Relaxed structures: C2/c V2Se9(110) on F-43m ZnSe(110)

2 cells of V2Se9(110) on 6 of ZnSe(110), with [1-12] along [001]; the film is strained by +1.2% and +0.2% in the plane and −0.3% along its normal. The learned potential PET-MAD placed the film on the substrate, for up to three pairs of terminations. DFT then relaxed up to 6 Å on each side of the interface, with the rest of the substrate held and the rest of the film rigid, and the same atoms of each slab alone.

The interface (168 Se, 24 V and 60 Zn atoms), relaxed in r2SCAN+rVV10:
252
Lattice="0 11.2894 0 -11.9743 0 0 0 0 57.6" pbc="T T F"
Se -7.986 4.357 7.115
Se -3.995 4.357 7.115
Se -0.003 4.357 7.115
Se -7.986 10.001 7.115
Se -3.995 10.001 7.115
Se -0.003 10.001 7.115
Zn -9.983 3.236 7.747
Zn -5.992 3.236 7.747
Zn -2 3.236 7.747
Zn -9.983 8.88 7.747
Zn -5.992 8.88 7.747
Zn -2 8.88 7.747
Zn -7.982 5.633 9.184
Zn -3.991 5.633 9.184
Zn 0.001 5.633 9.184
Zn -7.982 11.277 9.184
Zn -3.991 11.277 9.184
Zn 0.001 11.277 9.184
Se -9.979 1.408 9.285
Se -5.988 1.408 9.285
Se -1.996 1.408 9.285
Se -9.979 7.052 9.285
Se -5.988 7.052 9.285
Se -1.996 7.052 9.285
Se -7.982 4.252 11.239
Se -3.991 4.252 11.239
Se 0 4.252 11.239
Se -7.982 9.897 11.239
Se -3.991 9.897 11.239
Se 0 9.897 11.239
Zn -9.977 2.833 11.283
Zn -5.986 2.833 11.283
Zn -1.994 2.833 11.283
Zn -9.977 8.478 11.283
Zn -5.986 8.478 11.283
Zn -1.994 8.478 11.283
Zn -7.983 0 13.253
Zn -3.991 0 13.253
Zn 0 0 13.253
Se -9.979 1.411 13.253
Se -5.987 1.411 13.253
Se -1.996 1.411 13.253
Zn -7.983 5.645 13.253
Zn -3.991 5.645 13.253
Zn 0 5.645 13.253
Se -9.979 7.056 13.253
Se -5.987 7.056 13.253
Se -1.996 7.056 13.253
Zn -9.979 2.822 15.248
Zn -5.987 2.822 15.248
Zn -1.996 2.822 15.248
Se -7.983 4.234 15.248
Se -3.991 4.234 15.248
Se 0 4.234 15.248
Zn -9.979 8.467 15.248
Zn -5.987 8.467 15.248
Zn -1.996 8.467 15.248
Se -7.983 9.878 15.248
Se -3.991 9.878 15.248
Se 0 9.878 15.248
Zn -7.983 0 17.244
Zn -3.991 0 17.244
Zn 0 0 17.244
Se -9.979 1.411 17.244
Se -5.987 1.411 17.244
Se -1.996 1.411 17.244
Zn -7.983 5.645 17.244
Zn -3.991 5.645 17.244
Zn 0 5.645 17.244
Se -9.979 7.056 17.244
Se -5.987 7.056 17.244
Se -1.996 7.056 17.244
Zn -9.979 2.822 19.24
Zn -5.987 2.822 19.24
Zn -1.996 2.822 19.24
Se -7.983 4.234 19.24
Se -3.991 4.234 19.24
Se 0 4.234 19.24
Zn -9.979 8.467 19.24
Zn -5.987 8.467 19.24
Zn -1.996 8.467 19.24
Se -7.983 9.878 19.24
Se -3.991 9.878 19.24
Se 0 9.878 19.24
Zn -11.945 0.029 21.194
Zn -3.997 0.017 21.209
Se -9.938 1.406 21.198
Zn -4.021 5.641 21.241
Zn -7.977 5.665 21.211
Zn -0.017 5.687 21.201
Se -2.022 7.077 21.242
Zn -7.95 11.263 21.241
Se -5.981 1.435 21.273
Se -1.99 1.417 21.257
Se -9.984 7.07 21.263
Se -5.992 7.084 21.265
Zn -9.994 2.864 23.147
Se -0.043 4.209 23.134
Zn -1.943 8.615 23.145
Se -7.966 4.236 23.202
Se -7.991 9.843 23.227
Se -11.885 9.888 23.187
Se -4.016 9.863 23.203
Zn -5.983 2.82 23.333
Zn -2.044 2.79 23.319
Se -3.994 4.255 23.254
Zn -9.932 8.349 23.382
Zn -6 8.4 23.365
Zn -0.109 0.436 24.684
Zn -4.043 0.325 24.816
Zn -8.17 0.259 24.926
Zn -7.864 5.937 24.89
Zn -11.813 5.674 25.007
Zn -3.881 5.862 25.082
Se -1.747 7.157 25.097
Se -10.162 1.677 25.202
Se -6.071 1.442 25.354
Se -2.085 1.515 25.404
Se -9.896 7.045 25.447
Se -5.897 7.158 25.437
Se -8.817 10.833 27.169
Se -8.121 3.297 27.333
Se -0.984 4.533 27.303
Se -2.654 9.121 27.251
Se -3.251 5.108 27.351
V -1.322 6.925 27.77
Se -6.84 9.994 28.033
Se -11.592 8.702 28.281
V -7.099 1.048 28.368
Se -9.979 3.6 28.701
Se -5.397 2.76 28.829
Se -11.966 0.392 29.038
Se -11.331 6.481 29.034
Se -2.276 0.804 29.096
Se -8.133 6.377 29.051
Se -5.914 5.837 29.154
Se -3.966 9.094 29.203
V -1.604 9.769 29.638
V -7.62 4 29.719
Se -5.16 0.638 29.812
Se -2.346 7.254 29.942
Se -8.378 1.455 30.188
Se -0.36 3.116 31.215
Se -2.826 4.006 31.196
Se -6.385 8.707 31.249
Se -8.804 9.645 31.209
V -1.032 0.62 31.302
V -7.059 6.204 31.343
Se -0.243 9.54 31.768
Se -8.707 4.403 31.948
Se -6.48 3.824 31.977
Se -2.489 9.994 31.997
Se -9.224 7.516 32.12
Se -10.761 1.324 32.241
Se -3.186 1.912 32.188
Se -4.786 6.874 32.247
Se -6.753 0.286 33.308
Se -0.766 5.931 33.308
V -1.641 3.555 33.417
V -7.628 9.2 33.417
Se -0.532 1.186 33.819
Se -6.519 6.831 33.819
Se -11.528 4.405 34.515
Se -3.716 4.404 34.504
Se -9.703 10.049 34.504
Se -5.541 10.05 34.515
Se -8.725 1.973 35.21
Se -2.738 7.618 35.21
V -1.63 5.252 35.603
V -7.617 10.897 35.603
Se -2.513 2.874 35.713
Se -8.5 8.519 35.713
Se -10.405 1.915 36.839
Se -4.418 7.56 36.839
Se -6.024 1.266 36.896
Se -0.037 6.911 36.896
Se -6.511 4.427 37.109
Se -8.739 4.926 37.061
Se -0.524 10.071 37.109
Se -2.752 10.57 37.061
V -8.143 2.577 37.718
V -2.156 8.221 37.718
Se -8.847 0.068 37.834
Se -0.48 4.783 37.804
Se -2.86 5.713 37.834
Se -6.467 10.428 37.804
Se -0.988 1.63 39.209
Se -3.374 2.558 39.238
Se -6.976 7.274 39.209
Se -9.361 8.203 39.238
V -7.665 4.767 39.331
V -1.678 10.412 39.331
Se -9.295 2.913 39.939
Se -3.308 8.557 39.939
Se -7.066 2.417 39.99
Se -1.079 8.062 39.99
Se -3.804 0.429 40.147
Se -9.791 6.074 40.147
Se -5.41 5.445 40.225
Se -11.398 11.089 40.225
Se -1.353 4.471 41.33
Se -7.34 10.116 41.33
V -2.228 2.096 41.439
V -8.215 7.741 41.439
Se -7.106 5.371 41.841
Se -1.119 11.016 41.841
Se -4.303 2.945 42.526
Se -0.142 2.946 42.537
Se -10.29 8.59 42.526
Se -6.129 8.591 42.537
Se -9.312 0.513 43.232
Se -3.325 6.158 43.232
V -2.217 3.793 43.625
V -8.205 9.437 43.625
Se -3.1 1.415 43.735
Se -9.087 7.059 43.735
Se -10.993 0.456 44.861
Se -0.624 5.452 44.918
Se -5.006 6.1 44.861
Se -6.612 11.096 44.918
Se -7.138 2.957 45.036
Se -1.151 8.601 45.036
Se -9.359 3.526 45.154
Se -3.372 9.171 45.154
V -8.735 1.127 45.728
V -2.748 6.772 45.728
Se -3.436 4.266 45.845
Se -9.423 9.911 45.845
Se -1.049 3.348 45.866
Se -7.036 8.993 45.866
Se -1.397 0.27 46.885
Se -7.384 5.914 46.885
V -8.145 3.287 47.323
V -2.158 8.932 47.323
Se -4.673 1.138 47.671
Se -10.66 6.782 47.671
Se -9.875 1.492 47.932
Se -3.888 7.137 47.932
Se -7.643 0.927 47.985
Se -1.656 6.572 47.985
Se -5.724 3.768 48.132
Se -11.711 9.412 48.132
Se -10.265 4.56 48.454
Se -4.278 10.204 48.454
V -2.531 0.594 48.817
V -8.519 6.238 48.817
Se -2.492 2.948 49.364
Se -8.479 8.593 49.364
Se -7.483 3.975 49.674
Se -1.496 9.619 49.674
Se -1.09 1.531 50.51
Se -7.077 7.175 50.51

The strained slab of C2/c V2Se9(110) alone (108 Se and 24 V atoms), relaxed in r2SCAN+rVV10:
132
Lattice="0 11.2894 0 -11.9743 0 0 0 0 38.4" pbc="T T F"
Se -8.556 0.405 7.06
Se -2.609 6.03 7.094
Se -8.236 3.505 7.968
Se -2.267 9.121 7.986
Se -1.418 4.514 8.367
Se -7.385 10.18 8.352
V -7.249 1.252 8.847
V -1.282 6.871 8.872
Se -5.457 2.843 9.363
Se -11.451 8.455 9.354
Se -9.979 3.595 9.54
Se -4.022 9.244 9.536
Se -11.926 0.23 9.803
Se -2.187 0.78 9.76
Se -5.93 5.903 9.802
Se -8.169 6.442 9.757
Se -5.307 0.64 10.229
Se -11.283 6.26 10.231
V -7.627 4.077 10.378
V -1.658 9.699 10.385
Se -8.511 1.569 10.735
Se -2.5 7.183 10.778
Se -0.358 3.103 11.881
Se -2.764 4.048 11.857
Se -6.342 8.755 11.884
Se -8.751 9.695 11.855
V -1.06 0.6 12.012
V -7.043 6.255 12.01
Se -6.439 3.862 12.607
Se -8.664 4.444 12.646
Se -0.458 9.498 12.612
Se -2.683 10.081 12.652
Se -3.211 1.946 12.812
Se -9.197 7.594 12.81
Se -10.762 1.256 12.928
Se -4.772 6.909 12.929
Se -6.752 0.322 13.974
Se -0.765 5.967 13.974
V -1.64 3.592 14.084
V -7.627 9.236 14.084
Se -0.531 1.222 14.485
Se -6.518 6.867 14.485
Se -11.528 4.442 15.181
Se -3.715 4.441 15.17
Se -9.702 10.085 15.17
Se -5.54 10.086 15.181
Se -8.724 2.009 15.876
Se -2.737 7.654 15.876
V -1.629 5.288 16.269
V -7.616 10.933 16.269
Se -2.512 2.91 16.379
Se -8.499 8.555 16.379
Se -10.404 1.951 17.505
Se -4.417 7.596 17.505
Se -6.023 1.302 17.562
Se -0.036 6.947 17.562
Se -8.738 4.962 17.727
Se -2.751 10.607 17.727
Se -6.51 4.463 17.775
Se -0.523 10.108 17.775
V -8.142 2.613 18.384
V -2.155 8.258 18.384
Se -8.846 0.104 18.501
Se -0.479 4.819 18.471
Se -2.859 5.749 18.501
Se -6.466 10.464 18.471
Se -0.987 1.666 19.875
Se -3.373 2.594 19.904
Se -6.975 7.311 19.875
Se -9.36 8.239 19.904
V -7.664 4.803 19.998
V -1.677 10.448 19.998
Se -9.294 2.949 20.605
Se -3.307 8.594 20.605
Se -7.065 2.453 20.656
Se -1.078 8.098 20.656
Se -3.803 0.466 20.814
Se -9.79 6.11 20.814
Se -5.409 5.481 20.891
Se -11.396 11.126 20.891
Se -1.352 4.507 21.996
Se -7.339 10.152 21.996
V -2.227 2.132 22.106
V -8.214 7.777 22.106
Se -7.105 5.407 22.507
Se -1.118 11.052 22.507
Se -4.302 2.981 23.192
Se -0.141 2.982 23.203
Se -10.289 8.626 23.192
Se -6.128 8.627 23.203
Se -9.311 0.55 23.898
Se -3.324 6.194 23.898
V -2.216 3.829 24.291
V -8.204 9.474 24.291
Se -3.099 1.451 24.401
Se -9.086 7.095 24.401
Se -10.992 0.492 25.527
Se -5.005 6.136 25.527
Se -0.623 5.488 25.584
Se -6.611 11.132 25.584
Se -7.137 2.993 25.702
Se -1.149 8.637 25.702
Se -9.358 3.562 25.82
Se -3.371 9.207 25.82
V -8.734 1.163 26.395
V -2.747 6.808 26.395
Se -1.048 3.385 26.532
Se -3.435 4.302 26.512
Se -7.035 9.029 26.532
Se -9.422 9.947 26.512
Se -1.396 0.306 27.551
Se -7.383 5.951 27.551
V -8.144 3.324 27.989
V -2.157 8.968 27.989
Se -4.671 1.174 28.337
Se -10.659 6.819 28.337
Se -9.874 1.528 28.598
Se -3.887 7.173 28.598
Se -7.642 0.964 28.651
Se -1.655 6.608 28.651
Se -5.723 3.804 28.798
Se -11.71 9.448 28.798
Se -10.264 4.596 29.12
Se -4.277 10.241 29.12
V -2.53 0.63 29.484
V -8.518 6.275 29.484
Se -2.491 2.985 30.03
Se -8.479 8.629 30.03
Se -7.482 4.011 30.34
Se -1.495 9.655 30.34
Se -1.089 1.567 31.176
Se -7.076 7.212 31.176
